Relaxed structures: Hg0.5Mg0.5Se/Hg0.25Cd0.75Se on ZnTe(001)

Each layer is strained to the substrate's lattice, and an alloy is one quasirandom cell.

A superlattice of the two layers (Cd17Hg19Mg12Se48), relaxed in r2SCAN:
96
Lattice="8.6083 0 0 0 8.6083 0 0 0 36.5032" pbc="T T T"
Mg 4.306 0.006 0.689
Mg 4.317 4.317 0.711
Mg 8.599 4.293 0.746
Hg 8.56 8.572 0.706
Se 2.163 4.304 2.098
Se 2.204 0.004 2.158
Se 6.451 4.391 2.15
Se 6.358 8.552 2.23
Hg 2.179 2.166 3.707
Hg 6.44 2.186 3.678
Hg 2.189 6.448 3.712
Mg 6.441 6.447 3.697
Se 8.605 2.164 5.235
Se 4.386 6.377 5.231
Se 8.553 6.466 5.158
Se 4.311 2.198 5.301
Mg 4.305 4.311 6.748
Hg 8.571 4.342 6.779
Hg 4.336 8.572 6.761
Hg 8.6 8.595 6.767
Se 2.213 4.39 8.226
Se 6.357 4.308 8.291
Se 2.161 8.556 8.311
Se 6.466 8.599 8.377
Mg 6.442 2.176 9.715
Mg 6.431 6.427 9.741
Hg 2.183 2.196 9.763
Mg 2.169 6.44 9.765
Se 8.599 6.346 11.118
Se 8.534 2.224 11.2
Se 4.306 6.456 11.201
Se 4.402 2.169 11.277
Mg 4.312 8.598 12.628
Hg 8.554 8.562 12.62
Mg 4.324 4.333 12.665
Mg 8.595 4.312 12.688
Se 2.161 4.311 14.038
Se 6.455 4.403 14.107
Se 2.192 8.605 14.073
Se 6.37 8.533 14.164
Hg 2.168 2.161 15.623
Hg 6.452 2.179 15.595
Mg 6.455 6.449 15.656
Hg 2.175 6.455 15.651
Se 8.558 6.437 17.128
Se 4.311 2.159 17.202
Se 8.606 2.168 17.168
Se 4.377 6.451 17.163
Cd 4.313 4.319 18.725
Cd 8.598 4.316 18.713
Cd 4.311 8.599 18.708
Hg 8.592 8.593 18.702
Se 2.147 4.309 20.241
Se 2.157 8.6 20.244
Se 6.462 4.304 20.275
Se 6.439 8.605 20.283
Hg 2.153 2.152 21.813
Cd 6.46 2.154 21.813
Hg 2.152 6.453 21.825
Cd 6.459 6.451 21.816
Se 4.319 2.151 23.373
Se 8.597 2.15 23.374
Se 4.321 6.455 23.377
Se 8.594 6.456 23.378
Cd 4.308 0 24.913
Cd 8.607 0 24.914
Cd 4.308 4.302 24.913
Cd 8.606 4.302 24.914
Se 2.153 4.322 26.445
Se 2.153 8.592 26.446
Se 6.457 4.303 26.461
Se 6.457 8.605 26.46
Cd 6.455 2.148 27.996
Hg 2.155 2.152 28
Cd 2.154 6.458 28.012
Cd 6.453 6.456 28.005
Se 8.607 6.44 29.545
Se 4.32 2.145 29.558
Se 8.595 2.161 29.554
Se 4.305 6.459 29.551
Cd 4.311 4.304 31.085
Cd 8.603 4.304 31.108
Cd 4.307 8.604 31.099
Hg 8.599 8.603 31.112
Se 2.162 4.294 32.624
Se 6.448 4.298 32.64
Se 2.165 0.003 32.659
Se 6.435 8.607 32.674
Hg 2.168 2.161 34.231
Cd 6.444 2.16 34.201
Hg 2.176 6.441 34.206
Cd 6.438 6.44 34.189
Se 8.592 6.364 35.727
Se 4.334 2.163 35.805
Se 8.584 2.208 35.756
Se 4.328 6.458 35.793
